Relaxed structures: Fm-3m Co2MnSi(111) on Fd-3m NdMg2(111)

7 cells of Co2MnSi(111) on 3 of NdMg2(111), with [12-3] along [1-21]; the film is strained by +1.6% and +1.6% in the plane and −1.8% along its normal. The learned potential PET-MAD placed the film on the substrate, for up to three pairs of terminations. DFT then relaxed up to 6 Å on each side of the interface, with the rest of the substrate held and the rest of the film rigid, and the same atoms of each slab alone.

The strained slab of Fm-3m Co2MnSi(111) alone (56 Co, 28 Mn and 28 Si atoms), relaxed in r2SCAN+rVV10:
112
Lattice="0 10.5976 0 -9.1778 -5.2988 0 0 0 25.6" pbc="T T F"
Co -3.504 -0.517 6.901
Co -7.437 0.24 6.901
Co -0.881 2.511 6.901
Co -4.815 3.268 6.901
Co -8.748 4.025 6.901
Co -2.192 6.296 6.901
Co -6.126 7.053 6.901
Mn -8.311 -4.302 7.657
Mn -5.689 -1.274 7.657
Mn -3.066 1.754 7.657
Mn -7 2.511 7.657
Mn -0.444 4.782 7.657
Mn -4.378 5.539 7.657
Mn -1.755 8.567 7.657
Co -7.874 -2.031 8.382
Co -1.319 0.24 8.382
Co -5.252 0.997 8.382
Co -2.63 4.024 8.382
Co -6.563 4.781 8.382
Co -0.007 7.052 8.382
Co -3.941 7.809 8.382
Si -3.504 -0.519 9.199
Si -7.437 0.238 9.199
Si -0.882 2.509 9.199
Si -4.815 3.266 9.199
Si -8.748 4.023 9.199
Si -2.193 6.294 9.199
Si -6.126 7.051 9.199
Co -8.312 -4.302 10.04
Co -5.69 -1.274 10.04
Co -3.068 1.754 10.04
Co -7.001 2.511 10.04
Co -0.446 4.782 10.04
Co -4.379 5.539 10.04
Co -1.757 8.567 10.04
Mn -7.875 -2.03 10.782
Mn -1.32 0.241 10.782
Mn -5.253 0.998 10.782
Mn -2.631 4.025 10.782
Mn -6.564 4.782 10.782
Mn -0.009 7.053 10.782
Mn -3.942 7.81 10.782
Co -3.504 -0.516 11.586
Co -7.438 0.241 11.586
Co -0.882 2.512 11.586
Co -4.816 3.269 11.586
Co -8.749 4.026 11.586
Co -2.193 6.297 11.586
Co -6.127 7.054 11.586
Si -8.312 -4.3 12.405
Si -5.69 -1.272 12.405
Si -3.067 1.756 12.405
Si -7.001 2.513 12.405
Si -0.445 4.784 12.405
Si -4.378 5.541 12.405
Si -1.756 8.569 12.405
Co -7.875 -2.029 13.195
Co -1.319 0.242 13.195
Co -5.253 0.999 13.195
Co -2.63 4.027 13.195
Co -6.564 4.784 13.195
Co -0.008 7.055 13.195
Co -3.941 7.812 13.195
Mn -3.504 -0.515 13.985
Mn -7.438 0.242 13.985
Mn -0.882 2.513 13.985
Mn -4.815 3.27 13.985
Mn -8.749 4.027 13.985
Mn -2.193 6.298 13.985
Mn -6.127 7.055 13.985
Co -8.312 -4.3 14.775
Co -5.69 -1.272 14.775
Co -3.067 1.756 14.775
Co -7.001 2.513 14.775
Co -0.445 4.784 14.775
Co -4.378 5.541 14.775
Co -1.756 8.569 14.775
Si -7.875 -2.029 15.565
Si -1.319 0.242 15.565
Si -5.253 0.999 15.565
Si -2.63 4.027 15.565
Si -6.564 4.784 15.565
Si -0.008 7.055 15.565
Si -3.941 7.812 15.565
Co -3.504 -0.515 16.354
Co -7.438 0.242 16.354
Co -0.882 2.513 16.354
Co -4.815 3.27 16.354
Co -8.749 4.027 16.354
Co -2.193 6.298 16.354
Co -6.127 7.055 16.354
Mn -8.312 -4.3 17.144
Mn -5.69 -1.272 17.144
Mn -3.067 1.756 17.144
Mn -7.001 2.513 17.144
Mn -0.445 4.784 17.144
Mn -4.378 5.541 17.144
Mn -1.756 8.569 17.144
Co -7.875 -2.029 17.934
Co -1.319 0.242 17.934
Co -5.253 0.999 17.934
Co -2.63 4.027 17.934
Co -6.564 4.784 17.934
Co -0.008 7.055 17.934
Co -3.941 7.812 17.934
Si -3.504 -0.515 18.724
Si -7.438 0.242 18.724
Si -0.882 2.513 18.724
Si -4.815 3.27 18.724
Si -8.749 4.027 18.724
Si -2.193 6.298 18.724
Si -6.127 7.055 18.724

The strained slab of Fm-3m Co2MnSi(111) alone (56 Co, 28 Mn and 28 Si atoms), relaxed in r2SCAN+rVV10:
112
Lattice="0 10.5976 0 -9.1778 -5.2988 0 0 0 25.6" pbc="T T F"
Mn -9.176 -5.283 6.704
Mn -7.865 -1.498 6.704
Mn -3.932 -0.741 6.704
Mn -6.554 2.287 6.704
Mn -2.621 3.044 6.704
Mn -5.243 6.071 6.704
Mn -1.309 6.828 6.704
Co -7.426 -3.768 7.631
Co -6.115 0.017 7.631
Co -2.181 0.774 7.631
Co -8.737 3.045 7.631
Co -4.804 3.801 7.631
Co -0.87 4.559 7.631
Co -3.492 7.586 7.631
Si -5.675 -2.254 8.412
Si -8.298 0.774 8.412
Si -4.364 1.531 8.412
Si -0.431 2.288 8.412
Si -6.986 4.559 8.412
Si -3.053 5.316 8.412
Si -1.742 9.101 8.412
Co -9.173 -5.282 9.176
Co -7.861 -1.497 9.176
Co -3.928 -0.74 9.176
Co -6.55 2.287 9.176
Co -2.617 3.044 9.176
Co -5.239 6.072 9.176
Co -1.306 6.829 9.176
Mn -7.421 -3.769 10.006
Mn -6.11 0.015 10.006
Mn -2.177 0.772 10.006
Mn -8.733 3.043 10.006
Mn -4.799 3.8 10.006
Mn -0.866 4.557 10.006
Mn -3.488 7.585 10.006
Co -5.673 -2.256 10.794
Co -8.295 0.772 10.794
Co -4.362 1.529 10.794
Co -0.428 2.286 10.794
Co -6.984 4.557 10.794
Co -3.05 5.314 10.794
Co -1.739 9.099 10.794
Si -9.168 -5.286 11.583
Si -7.857 -1.501 11.583
Si -3.924 -0.744 11.583
Si -6.546 2.284 11.583
Si -2.613 3.041 11.583
Si -5.235 6.069 11.583
Si -1.302 6.825 11.583
Co -7.418 -3.772 12.405
Co -6.107 0.013 12.405
Co -2.174 0.77 12.405
Co -8.729 3.041 12.405
Co -4.796 3.798 12.405
Co -0.863 4.555 12.405
Co -3.485 7.583 12.405
Mn -5.67 -2.258 13.195
Mn -8.292 0.77 13.195
Mn -4.359 1.527 13.195
Mn -0.426 2.284 13.195
Mn -6.981 4.555 13.195
Mn -3.048 5.312 13.195
Mn -1.737 9.097 13.195
Co -9.166 -5.286 13.985
Co -7.855 -1.501 13.985
Co -3.922 -0.744 13.985
Co -6.544 2.284 13.985
Co -2.611 3.041 13.985
Co -5.233 6.069 13.985
Co -1.3 6.826 13.985
Si -7.418 -3.772 14.775
Si -6.107 0.013 14.775
Si -2.174 0.77 14.775
Si -8.729 3.041 14.775
Si -4.796 3.798 14.775
Si -0.863 4.555 14.775
Si -3.485 7.583 14.775
Co -5.67 -2.258 15.565
Co -8.292 0.77 15.565
Co -4.359 1.527 15.565
Co -0.426 2.284 15.565
Co -6.981 4.555 15.565
Co -3.048 5.312 15.565
Co -1.737 9.097 15.565
Mn -9.166 -5.286 16.354
Mn -7.855 -1.501 16.354
Mn -3.922 -0.744 16.354
Mn -6.544 2.284 16.354
Mn -2.611 3.041 16.354
Mn -5.233 6.069 16.354
Mn -1.3 6.826 16.354
Co -7.418 -3.772 17.144
Co -6.107 0.013 17.144
Co -2.174 0.77 17.144
Co -8.729 3.041 17.144
Co -4.796 3.798 17.144
Co -0.863 4.555 17.144
Co -3.485 7.583 17.144
Si -5.67 -2.258 17.934
Si -8.292 0.77 17.934
Si -4.359 1.527 17.934
Si -0.426 2.284 17.934
Si -6.981 4.555 17.934
Si -3.048 5.312 17.934
Si -1.737 9.097 17.934
Co -9.166 -5.286 18.724
Co -7.855 -1.501 18.724
Co -3.922 -0.744 18.724
Co -6.544 2.284 18.724
Co -2.611 3.041 18.724
Co -5.233 6.069 18.724
Co -1.3 6.826 18.724
